Relaxed surfaces of MoTaN (P4/nmm)

Miller indices refer to the conventional cell with roughly a = 3.1 Å, c = 7.9 Å. A slab's termination, or an adsorbate's site, needn't be the most stable one. Unless it was free, the lattice is the bulk crystal's, which may come from another functional.

A (001) slab (4 Mo, 4 N and 4 Ta atoms), relaxed in RPBE:
12
Lattice="3.1056 0 0 0 3.1056 0 0 0 28.6909" pbc="T T F"
N 0.776 0.776 7.439
Ta 2.329 2.329 7.83
Mo 0.776 0.776 9.657
Mo 2.329 2.329 11.174
Ta 0.776 0.776 13.039
N 2.329 2.329 13.366
N 0.776 0.776 15.325
Ta 2.329 2.329 15.652
Mo 0.776 0.776 17.517
Mo 2.329 2.329 19.034
Ta 0.776 0.776 20.861
N 2.329 2.329 21.251

A (001) slab with H added as an adsorbate (1 H, 16 Mo, 16 N and 16 Ta atoms), relaxed in RPBE with the first 24 atoms held:
49
Lattice="6.2112 0 0 0 6.2112 0 0 0 28.6909" pbc="T T F"
N 0.776 0.776 6.189
N 3.882 0.776 6.189
N 0.776 3.882 6.189
N 3.882 3.882 6.189
Ta 2.329 2.329 6.58
Ta 5.435 2.329 6.58
Ta 2.329 5.435 6.58
Ta 5.435 5.435 6.58
Mo 0.776 0.776 8.407
Mo 3.882 0.776 8.407
Mo 0.776 3.882 8.407
Mo 3.882 3.882 8.407
Mo 2.329 2.329 9.924
Mo 5.435 2.329 9.924
Mo 2.329 5.435 9.924
Mo 5.435 5.435 9.924
Ta 0.776 0.776 11.789
Ta 3.882 0.776 11.789
Ta 0.776 3.882 11.789
Ta 3.882 3.882 11.789
N 2.329 2.329 12.116
N 5.435 2.329 12.116
N 2.329 5.435 12.116
N 5.435 5.435 12.116
N 0.776 0.776 14.067
N 3.882 0.776 14.074
N 0.776 3.882 14.074
N 3.882 3.882 14.078
Ta 2.33 2.33 14.404
Ta 5.434 2.33 14.404
Ta 2.33 5.434 14.404
Ta 5.434 5.434 14.404
Mo 0.776 0.776 16.267
Mo 3.882 0.776 16.277
Mo 0.776 3.882 16.277
Mo 3.882 3.882 16.283
Mo 2.323 2.323 17.765
Mo 5.441 2.323 17.765
Mo 2.323 5.441 17.765
Mo 5.441 5.441 17.765
Ta 3.882 0.776 19.611
Ta 0.776 3.882 19.611
Ta 3.882 3.882 19.626
Ta 0.776 0.776 19.808
N 2.347 2.347 19.96
N 5.417 2.347 19.96
N 2.347 5.417 19.96
N 5.417 5.417 19.96
H 0.776 0.776 21.615

A (001) slab with Cl added as an adsorbate (1 Cl, 16 Mo, 16 N and 16 Ta atoms), relaxed in RPBE with the first 24 atoms held:
49
Lattice="6.2112 0 0 0 6.2112 0 0 0 28.6909" pbc="T T F"
N 0.776 0.776 6.189
N 3.882 0.776 6.189
N 0.776 3.882 6.189
N 3.882 3.882 6.189
Ta 2.329 2.329 6.58
Ta 5.435 2.329 6.58
Ta 2.329 5.435 6.58
Ta 5.435 5.435 6.58
Mo 0.776 0.776 8.407
Mo 3.882 0.776 8.407
Mo 0.776 3.882 8.407
Mo 3.882 3.882 8.407
Mo 2.329 2.329 9.924
Mo 5.435 2.329 9.924
Mo 2.329 5.435 9.924
Mo 5.435 5.435 9.924
Ta 0.776 0.776 11.789
Ta 3.882 0.776 11.789
Ta 0.776 3.882 11.789
Ta 3.882 3.882 11.789
N 2.329 2.329 12.116
N 5.435 2.329 12.116
N 2.329 5.435 12.116
N 5.435 5.435 12.116
N 0.776 0.776 14.07
N 3.882 0.776 14.073
N 0.776 3.882 14.073
N 3.882 3.882 14.075
Ta 2.331 2.331 14.404
Ta 5.433 2.331 14.404
Ta 2.331 5.433 14.404
Ta 5.433 5.433 14.404
Mo 0.776 0.776 16.269
Mo 3.882 0.776 16.277
Mo 0.776 3.882 16.277
Mo 3.882 3.882 16.281
Mo 2.323 2.323 17.765
Mo 5.441 2.323 17.765
Mo 2.323 5.441 17.765
Mo 5.441 5.441 17.765
Ta 3.882 0.776 19.617
Ta 0.776 3.882 19.617
Ta 3.882 3.882 19.618
Ta 0.776 0.776 19.835
N 2.352 2.352 19.942
N 5.412 2.352 19.942
N 2.352 5.412 19.942
N 5.412 5.412 19.942
Cl 0.776 0.776 22.276
